Relaxed surfaces of ZnTiN2 (Pm)

Miller indices refer to the conventional cell with roughly a = 5.7 Å, b = 9.8 Å, c = 5.2 Å, beta = 90.1°. A slab's termination, or an adsorbate's site, needn't be the most stable one. Unless it was free, the lattice is the bulk crystal's, which may come from another functional.

A (100) slab (24 N, 12 Ti and 12 Zn atoms), relaxed in r2SCAN+rVV10 with the first 24 atoms held:
48
Lattice="5.186 0 0 0 9.7934 0 0 0 24.18" pbc="T T F"
Zn 2.563 0 10.173
N 4.5 3.193 10.166
Ti 2.524 3.261 10.222
Ti 2.524 6.532 10.222
N 4.5 6.6 10.166
N 4.602 0 10.36
N 1.876 1.743 11.141
N 2.021 4.897 11.109
N 1.876 8.05 11.141
Ti 5.159 1.623 11.181
Zn 5.168 4.897 11.159
Ti 5.159 8.17 11.181
N 4.602 1.732 12.999
N 4.602 8.061 12.999
Zn 2.56 1.578 13.078
Zn 2.563 4.897 13.056
N 4.606 4.897 13.097
Zn 2.56 8.215 13.078
Zn 0.045 0 14.005
N 1.987 0 13.985
Ti 5.15 3.265 13.965
Ti 5.15 6.529 13.965
N 1.867 3.292 14.081
N 1.867 6.501 14.081
N 4.655 1.744 7.365
N 4.655 8.05 7.365
N 4.606 4.897 7.465
Zn 2.793 1.606 7.701
Zn 2.72 4.897 7.688
Zn 2.793 8.187 7.701
Zn 0.137 0 7.782
Ti 5.174 3.253 8.222
Ti 5.174 6.541 8.222
N 2.008 0 8.271
N 1.933 3.265 8.419
N 1.933 6.529 8.419
Zn 2.517 0 15.83
N 4.46 3.183 15.871
Ti 2.467 3.263 15.89
Ti 2.467 6.53 15.89
N 4.46 6.61 15.871
N 4.581 0 16.059
Zn 0.061 4.897 16.449
N 1.966 4.897 16.7
Ti 0 1.619 16.78
N 1.8 1.715 16.79
N 1.8 8.078 16.79
Ti 0 8.174 16.78

A (001) slab (48 N, 24 Ti and 24 Zn atoms), relaxed in r2SCAN+rVV10 with the first 32 atoms held:
96
Lattice="9.7934 0 0 0 11.2973 0 0 0 25.0719" pbc="T T F"
Zn 1.578 0.467 10.606
Zn 4.897 0.49 10.608
Zn 8.215 0.467 10.606
Zn 0 3.373 10.6
Zn 1.578 6.116 10.606
Zn 4.897 6.138 10.608
Zn 8.215 6.116 10.606
Zn 0 9.021 10.6
N 3.193 3.386 12.536
N 6.6 3.386 12.536
N 3.193 9.034 12.536
N 6.6 9.034 12.536
N 1.732 0.553 12.648
N 8.061 0.553 12.648
N 0 3.192 12.639
N 1.732 6.202 12.648
N 8.061 6.202 12.648
N 0 8.84 12.639
N 4.897 0.455 12.652
N 4.897 6.104 12.652
Ti 1.623 2.372 13.199
Zn 4.897 2.395 13.208
Ti 8.17 2.372 13.199
Ti 3.265 5.238 13.199
Ti 6.529 5.238 13.199
Ti 1.623 8.021 13.199
Zn 4.897 8.043 13.208
Ti 8.17 8.021 13.199
Ti 3.265 10.886 13.199
Ti 6.529 10.886 13.199
Zn 0 5.197 13.28
Zn 0 10.846 13.28
N 1.857 0.515 7.546
N 9.776 3.156 7.536
N 7.936 6.164 7.546
N 0.017 8.804 7.536
N 4.968 0.461 7.572
N 8.214 0.5 7.58
N 1.579 6.149 7.58
N 4.826 6.11 7.572
N 3.177 3.399 7.665
N 6.616 9.048 7.665
Ti 8.257 2.262 8.007
Ti 1.626 2.354 8.032
Ti 6.434 5.274 8.005
Ti 1.536 7.911 8.007
Ti 8.167 8.003 8.032
Ti 3.359 10.923 8.005
Zn 4.639 2.256 8.101
Zn 9.694 5.133 8.055
Ti 3.184 5.232 8.069
Zn 5.154 7.905 8.101
Zn 0.099 10.782 8.055
Ti 6.609 10.88 8.069
N 8.043 2.422 9.916
N 6.496 5.1 9.911
N 1.75 8.071 9.916
N 3.297 10.748 9.911
N 1.698 2.382 9.994
N 3.263 5.159 10.008
N 8.096 8.03 9.994
N 6.531 10.807 10.008
N 4.911 2.439 10.097
N 9.784 5.208 10.055
N 4.882 8.087 10.097
N 0.01 10.857 10.055
Ti 3.235 3.341 10.514
Ti 6.559 8.989 10.514
Ti 6.53 3.326 10.573
Ti 3.263 8.974 10.573
N 4.899 2.458 15.099
N 3.279 5.159 15.104
N 6.515 5.159 15.103
N 4.894 8.106 15.099
N 3.279 10.808 15.103
N 6.515 10.808 15.104
N 1.796 2.451 15.16
N 7.999 2.452 15.158
N 1.794 8.1 15.158
N 7.998 8.1 15.16
N 0 5.201 15.351
N 0 10.85 15.351
Zn 1.596 0.535 15.477
Zn 4.896 0.53 15.47
Zn 8.197 0.535 15.476
Zn 0.001 3.304 15.461
Zn 1.596 6.184 15.476
Zn 4.897 6.179 15.47
Zn 8.198 6.184 15.477
Zn 9.792 8.953 15.461
Ti 3.523 3.439 15.982
Ti 6.271 3.44 15.985
Ti 3.522 9.089 15.985
Ti 6.271 9.088 15.982
N 4.896 3.808 17.17
N 4.897 9.456 17.17

A (110) slab (36 N, 18 Ti and 18 Zn atoms), relaxed in r2SCAN+rVV10 with the first 24 atoms held:
72
Lattice="5.186 0 0 -0.0185 11.3057 0 0 0 27.8385" pbc="T T F"
N 1.857 8.788 12.243
Zn 2.563 1.171 12.326
Ti 5.15 3.039 12.298
Zn 2.545 6.794 12.275
Ti 5.141 8.704 12.338
N 4.606 1.191 12.362
N 1.867 3.073 12.413
N 4.584 6.888 12.438
Ti 5.15 0.211 13.929
Ti 2.506 3.994 13.947
N 4.481 4.025 13.865
N 4.584 9.707 13.858
N 1.867 0.293 14.016
N 1.857 5.768 13.985
Ti 5.141 5.892 13.96
Zn 2.542 9.613 14.003
N 2.002 3.02 15.533
N 4.481 1.073 15.567
Ti 2.506 1.161 15.581
Zn 5.15 3.045 15.576
N 4.584 6.706 15.589
Zn 2.542 6.879 15.58
Zn 0.027 8.709 15.595
N 1.969 8.699 15.577
Ti 5.177 0.21 7.425
Ti -0.009 5.896 7.425
N 1.764 5.963 7.359
N 1.838 0.306 7.482
N 4.598 9.765 7.494
N 4.541 4.131 7.611
Zn 2.675 9.882 7.719
Zn 2.606 4.321 7.847
N 4.488 1.217 8.924
N 4.594 6.937 8.921
Ti 2.508 1.208 9.033
Ti 5.161 8.725 9.018
N 1.868 2.973 9.088
Ti 5.136 3.108 9.056
Zn 2.541 6.839 9.061
N 1.883 8.803 9.123
N 2.024 0.219 10.605
N 1.988 5.907 10.648
Zn 5.166 0.229 10.695
N 4.593 3.897 10.693
Zn 0.04 5.914 10.703
N 4.484 9.567 10.666
Ti 2.515 9.66 10.723
Zn 2.556 4.09 10.782
N 1.878 0.299 17.127
Ti 5.142 0.181 17.219
Zn 2.543 4.03 17.227
N 4.59 4.017 17.23
Ti 5.14 5.863 17.199
Zn 2.54 9.574 17.198
N 1.852 5.927 17.322
N 4.579 9.689 17.291
N 4.576 1.19 18.721
Ti 5.098 2.999 18.809
N 4.452 6.801 18.785
Zn 2.559 1.162 18.908
N 1.844 3.112 18.898
Ti 2.487 6.803 18.931
Ti 5.11 8.71 18.915
N 1.884 8.592 18.952
Zn 0.036 5.617 20.182
Zn 0.165 0.016 20.348
N 4.355 3.886 20.339
Zn 2.661 9.98 20.269
N 1.963 5.679 20.406
N 4.533 9.591 20.361
Ti 2.506 3.906 20.453
N 1.976 0.411 20.578

A (010) slab (24 N, 12 Ti and 12 Zn atoms), relaxed in r2SCAN+rVV10 with the first 24 atoms held:
48
Lattice="5.186 0 0 -0.0185 5.6486 0 0 0 32.7086" pbc="T T F"
N 2.039 3.237 12.247
Zn 0.001 3.288 12.247
Zn 2.581 5.184 12.247
N 4.624 5.225 12.247
Ti 0.001 0.445 13.879
N 1.904 0.562 13.851
Ti 2.542 2.351 13.882
N 4.518 2.295 13.95
N 1.894 3.27 15.4
N 4.621 5.127 15.411
Ti -0.008 3.31 15.52
Zn 2.579 5.207 15.565
Zn 0.082 0.486 17.143
N 2.024 0.465 17.143
Zn 2.582 2.301 17.143
N 4.621 2.489 17.143
Zn 2.579 5.207 18.722
Ti -0.008 3.31 18.767
N 1.894 3.27 18.887
N 4.621 5.127 18.875
N 4.518 2.295 20.336
Ti 0.001 0.445 20.408
N 1.904 0.562 20.436
Ti 2.542 2.351 20.405
N 1.943 0.455 7.348
Zn 0.096 0.694 7.511
Zn 2.746 2.127 7.544
N 4.604 2.491 7.451
Ti -0.006 3.329 8.929
Zn 2.583 5.143 8.878
N 1.942 3.231 9.083
N 4.596 5.176 9.073
Ti 0.004 0.456 10.605
N 1.921 0.54 10.622
Ti 2.568 2.336 10.611
N 4.534 2.298 10.568
Zn 0.001 3.285 22.037
Zn 2.578 5.168 21.99
N 2.044 3.223 22.064
N 4.613 5.222 22.051
Ti 5.169 0.414 23.69
N 1.895 0.529 23.673
Ti 2.528 2.327 23.691
N 4.5 2.271 23.761
Zn 2.656 4.994 25.022
N 1.868 3.242 25.206
Ti 0.003 3.345 25.242
N 4.576 5.093 25.202

A (011) slab (36 N, 18 Ti and 18 Zn atoms), relaxed in r2SCAN+rVV10 with the first 24 atoms held:
72
Lattice="5.6487 0 0 0.017 11.0817 0 0 0 27.8297" pbc="T T F"
Ti 0.428 0.457 11.933
Zn 5.198 6.045 11.958
N 5.21 2.155 12.213
N 0.458 7.707 12.193
Zn 3.271 1.895 12.705
Zn 2.293 7.443 12.691
N 2.28 3.715 12.908
N 3.264 9.304 12.902
Zn 5.198 8.835 13.436
Ti 0.428 3.342 13.46
N 0.555 10.672 13.628
N 5.112 4.954 13.691
Ti 3.293 4.792 14.229
Ti 2.342 10.344 14.183
N 3.214 0.941 14.506
N 2.474 6.489 14.494
Zn 5.159 0.685 14.99
N 0.538 2.427 15.13
Zn 0.468 6.189 15.06
N 5.112 8.015 15.312
Ti 2.325 2.152 15.713
Ti 3.293 7.661 15.748
N 3.247 3.796 15.854
N 2.28 9.359 15.897
N 5.005 4.32 7.511
N 0.509 10.133 7.456
Zn 3.491 5.375 7.584
Zn 5.61 8.488 7.908
Ti 4.486 2.652 8.245
Zn 2.225 10.38 8.179
N 3.311 0.98 8.323
N 2.039 6.275 8.269
Ti 0.368 5.53 8.704
Zn 5.17 0.081 8.779
N 4.849 7.038 8.772
N 0.357 2.023 9.086
Ti 2.2 1.742 9.621
Ti 3.123 7.222 9.568
N 3.315 3.308 9.802
N 2.508 9.034 9.804
N 0.601 4.86 10.511
Zn 5.218 3.208 10.631
Zn 0.639 8.776 10.646
N 5.138 10.439 10.692
Ti 2.378 4.565 11.096
N 3.247 6.216 11.203
Ti 3.33 10.102 11.184
N 2.267 0.706 11.285
Ti 0.429 9.108 16.534
Zn 5.167 3.619 16.561
N 0.438 5.283 16.792
N 5.211 10.817 16.807
Zn 2.296 5.053 17.307
Zn 3.247 10.579 17.313
N 2.26 1.318 17.441
N 3.254 6.867 17.417
Ti 0.431 0.928 18.088
Zn 5.179 6.426 18.125
N 0.493 8.239 18.186
N 5.091 2.518 18.277
Ti 2.343 7.892 18.812
Ti 3.249 2.367 18.853
N 2.353 4.024 19.117
N 3.212 9.639 19.119
Zn 0.403 4.017 19.236
Zn 5.134 9.516 19.263
N 0.593 11.049 19.69
N 4.924 5.42 19.845
Ti 3.217 5.333 20.291
N 2.392 6.969 20.336
Ti 2.327 10.845 20.314
N 3.125 1.331 20.357

A (120) slab (36 N, 18 Ti and 18 Zn atoms), relaxed in r2SCAN+rVV10 with the first 28 atoms held:
72
Lattice="5.186 0 0 -0.0369 14.9512 0 0 0 25.832" pbc="T T F"
Ti 5.169 2.466 11.05
N 1.886 2.536 11.147
Ti 2.506 12.449 11.067
N 4.481 12.362 11.082
Zn 2.581 0.71 11.688
N 4.624 0.741 11.714
Ti 5.159 5.706 11.686
N 1.876 5.597 11.751
N 4.5 3.91 12.207
Ti 2.524 3.908 12.296
Zn 0.045 8.903 12.31
N 1.987 8.888 12.296
N 1.857 12.149 12.816
Zn 2.56 7.169 12.895
Ti 5.141 12.101 12.933
N 4.602 7.008 12.959
Ti 5.169 0.328 13.516
Zn 2.545 10.275 13.499
N 1.886 0.434 13.572
N 4.584 10.417 13.622
N 4.584 13.545 14.042
N 2.021 3.507 14.112
Zn 5.168 3.545 14.145
Zn 2.542 13.504 14.21
Ti 5.15 6.734 14.75
N 4.5 1.679 14.782
Ti 2.524 1.766 14.767
N 1.867 6.804 14.847
Ti 5.135 13.147 7.37
N 1.784 13.248 7.398
Ti 5.176 1.503 8.008
N 4.572 11.543 8.027
N 1.787 1.357 8.113
Zn 2.645 11.684 8.202
N 2.04 4.615 8.325
N 4.438 14.664 8.365
Ti 2.444 14.634 8.555
Zn 0.258 4.652 8.867
Zn 2.56 2.989 9.139
N 4.599 2.741 9.23
Ti 0.039 7.822 9.221
N 1.787 7.863 9.154
Zn 2.601 6.075 9.452
Ti 5.149 11.004 9.81
N 4.591 6.124 9.881
N 1.87 11.106 9.871
N 4.597 9.292 10.288
N 2.005 14.194 10.359
Zn 2.556 9.134 10.486
Zn -0.031 14.212 10.503
Zn 2.564 5.01 15.376
N 4.61 5.01 15.434
Ti 5.154 10.008 15.446
N 1.916 9.853 15.456
N 4.48 8.154 15.916
Ti 2.523 8.185 16.026
N 1.987 13.123 16.044
Zn 2.766 11.435 16.315
N 1.924 1.452 16.542
Zn 0.099 13.09 16.452
N 4.645 11.263 16.608
Ti 5.159 1.383 16.706
Zn 2.759 14.593 16.921
Ti 5.095 4.602 17.288
N 4.617 14.723 17.272
N 1.863 4.729 17.39
Zn 2.661 2.951 17.522
Zn 0.051 7.562 17.634
N 4.559 2.908 17.749
N 1.981 7.714 17.819
N 4.377 6.016 18.432
Ti 2.545 6.109 18.486

A (130) slab (48 N, 24 Ti and 24 Zn atoms), relaxed in r2SCAN+rVV10 with the first 48 atoms held:
96
Lattice="5.186 0 0 -0.0554 19.5723 0 0 0 24.2982" pbc="T T F"
N 1.876 3.694 10.176
Zn 0.064 0.411 10.293
N 2.006 0.393 10.282
Ti 5.159 3.669 10.301
Ti 5.15 6.9 10.272
N 1.867 7.014 10.307
N 2.002 10.134 10.256
Zn 5.15 10.178 10.282
Ti 5.132 13.424 10.273
Ti 5.122 16.726 10.285
N 1.849 13.511 10.355
N 1.839 16.631 10.369
N 4.602 5.296 11.116
N 4.463 15.061 11.136
Zn 2.563 1.983 11.201
Ti 2.506 8.548 11.229
Zn 2.544 11.82 11.231
Ti 2.487 15.075 11.223
Zn 2.523 18.39 11.195
N 4.602 2.146 11.295
Zn 2.56 5.288 11.289
N 4.481 8.465 11.26
N 4.587 11.855 11.251
N 4.565 18.245 11.289
N 1.857 8.584 13.003
Ti 5.159 2.044 13.112
Zn 0.045 5.301 13.119
N 1.987 5.283 13.109
Ti 5.141 8.559 13.127
Ti 5.132 11.79 13.099
N 1.849 11.905 13.133
N 1.984 15.025 13.083
Zn 5.131 15.069 13.108
Ti 5.113 18.314 13.099
N 1.876 1.949 13.195
N 1.83 18.401 13.181
N 4.584 10.187 13.942
Ti 2.524 0.394 14.05
N 4.5 0.379 13.962
Zn 2.56 3.709 14.021
Zn 2.545 6.874 14.028
N 4.602 3.563 14.115
N 4.584 7.036 14.122
Zn 2.542 10.179 14.115
Ti 2.487 13.439 14.055
N 4.463 13.356 14.086
Zn 2.526 16.711 14.057
N 4.569 16.746 14.078
N 2.011 15.012 7.205
N 1.757 18.35 7.431
Ti 0.01 2.029 7.471
N 1.794 2.106 7.455
N 2.019 5.23 7.484
Ti 5.156 8.526 7.484
N 1.774 8.62 7.538
Ti 5.152 11.872 7.487
Ti 0.018 18.321 7.497
N 1.758 11.747 7.635
Zn 0.224 15.135 7.72
Zn 0.148 5.254 7.786
Zn 2.563 16.65 8.062
N 4.615 0.43 8.208
N 4.445 10.183 8.194
Ti 2.485 3.681 8.345
Zn 2.529 13.554 8.295
Zn 2.54 0.369 8.423
N 4.492 3.57 8.41
Zn 2.534 6.887 8.355
N 4.581 7 8.382
Ti 2.444 10.177 8.398
N 4.568 13.333 8.43
N 4.557 16.775 8.443
N 2.019 0.34 15.942
N 1.89 13.474 15.859
Zn 5.164 0.427 16.032
Ti 5.115 3.628 15.994
Ti 5.123 6.954 15.998
N 1.979 10.159 15.986
Ti 5.125 13.438 16.028
Ti 5.066 16.722 15.969
N 1.881 3.758 16.099
N 1.913 6.812 16.062
N 1.844 16.854 16.056
Zn 0.086 10.202 16.366
Zn 2.749 2.093 16.539
Zn 2.769 8.554 16.545
Zn 2.64 15.124 16.533
Zn 2.758 11.764 16.574
N 4.62 2.094 16.84
N 4.4 5.277 16.792
N 4.536 15.146 16.753
N 4.342 18.304 16.811
Ti 2.566 5.306 16.889
N 4.642 8.437 16.874
N 4.617 11.964 16.887
Ti 2.54 18.389 16.875
